Relaxed structures from a DFT study of Te on Mo's site in free-standing monolayer 2H-MoTe2

They can include metastable forms and reference structures, such as a clean host or a free molecule. Learned potentials proposed many of the starting structures, and made any amorphous part.

A slab (Mo35Te73, charge -2), relaxed in rev-vdW-DF2:
108
Lattice="21.2289 0 0 -10.6145 18.3848 0 0 0 20" pbc="T T F"
Te -0.001 2.253 8.114
Te -8.667 17.26 8.116
Te 8.663 17.258 8.116
Te 3.525 2.036 8.207
Te 7.074 2.034 8.199
Te 10.615 2.039 8.192
Te 14.155 2.033 8.2
Te 17.705 2.035 8.21
Te 5.298 5.11 8.199
Te 8.842 5.104 8.195
Te 12.387 5.104 8.195
Te 15.931 5.109 8.199
Te -1.776 5.169 8.154
Te 1.776 5.169 8.155
Te -3.537 8.188 8.184
Te 0 8.19 8.199
Te 3.537 8.188 8.184
Te 7.073 8.173 8.191
Te 10.614 8.175 8.195
Te 14.156 8.172 8.192
Te -5.293 11.227 8.184
Te -1.763 11.239 8.183
Te 1.763 11.239 8.183
Te 5.292 11.227 8.184
Te 8.838 11.241 8.2
Te 12.39 11.241 8.199
Te -7.028 14.262 8.155
Te -3.522 14.29 8.199
Te 0 14.292 8.183
Te 3.521 14.29 8.2
Te 7.026 14.262 8.155
Te 10.614 14.314 8.21
Te -5.253 17.339 8.155
Te 5.25 17.338 8.156
Te -1.756 17.354 8.184
Te 1.755 17.354 8.185
Te -0.003 0.001 10
Mo 5.305 3.064 9.999
Mo 8.849 3.059 9.999
Mo 12.38 3.059 10
Mo 15.923 3.063 10
Mo -1.826 3.205 10
Mo 1.827 3.203 9.999
Mo -0.001 6.14 9.999
Mo 7.074 6.134 9.999
Mo 10.614 6.128 10
Mo 14.155 6.133 10
Mo -3.523 6.166 9.999
Mo 3.523 6.166 9.999
Mo -5.301 9.196 9.999
Mo -1.776 9.212 9.999
Mo 1.776 9.212 9.999
Mo 5.301 9.195 9.999
Mo 8.839 9.191 10
Mo 12.389 9.191 10
Mo -3.525 12.241 9.999
Mo 3.524 12.24 10
Mo -7.037 12.251 9.999
Mo 0 12.256 9.999
Mo 7.036 12.25 10
Mo 10.614 12.257 10
Mo -8.754 15.201 10
Mo 8.752 15.2 10.001
Mo -5.298 15.315 9.999
Mo -1.749 15.317 9.999
Mo 1.748 15.316 10
Mo 5.297 15.314 10
Mo -6.929 18.367 10
Mo -3.514 18.353 9.999
Mo 0 18.378 10
Mo 3.513 18.352 10
Mo 6.927 18.364 10.001
Te 3.524 2.036 11.791
Te 7.073 2.033 11.799
Te 10.614 2.039 11.808
Te 14.155 2.033 11.8
Te 17.705 2.035 11.791
Te 5.298 5.11 11.799
Te 8.841 5.104 11.804
Te 12.387 5.104 11.804
Te 15.931 5.109 11.8
Te -1.776 5.169 11.845
Te 1.776 5.168 11.843
Te -3.537 8.188 11.814
Te 0 8.191 11.799
Te 3.537 8.187 11.815
Te 7.073 8.172 11.807
Te 10.614 8.175 11.804
Te 14.156 8.173 11.807
Te -5.293 11.228 11.814
Te -1.763 11.239 11.816
Te 1.762 11.238 11.816
Te 5.292 11.227 11.815
Te 8.838 11.241 11.8
Te 12.39 11.241 11.8
Te -7.027 14.262 11.844
Te -3.522 14.29 11.799
Te -0.001 14.292 11.816
Te 3.521 14.289 11.8
Te 7.026 14.261 11.845
Te 10.614 14.314 11.791
Te -5.253 17.34 11.843
Te 5.25 17.339 11.845
Te -1.756 17.354 11.814
Te 1.755 17.354 11.815
Te 0 2.254 11.885
Te -8.665 17.259 11.885
Te 8.662 17.257 11.886
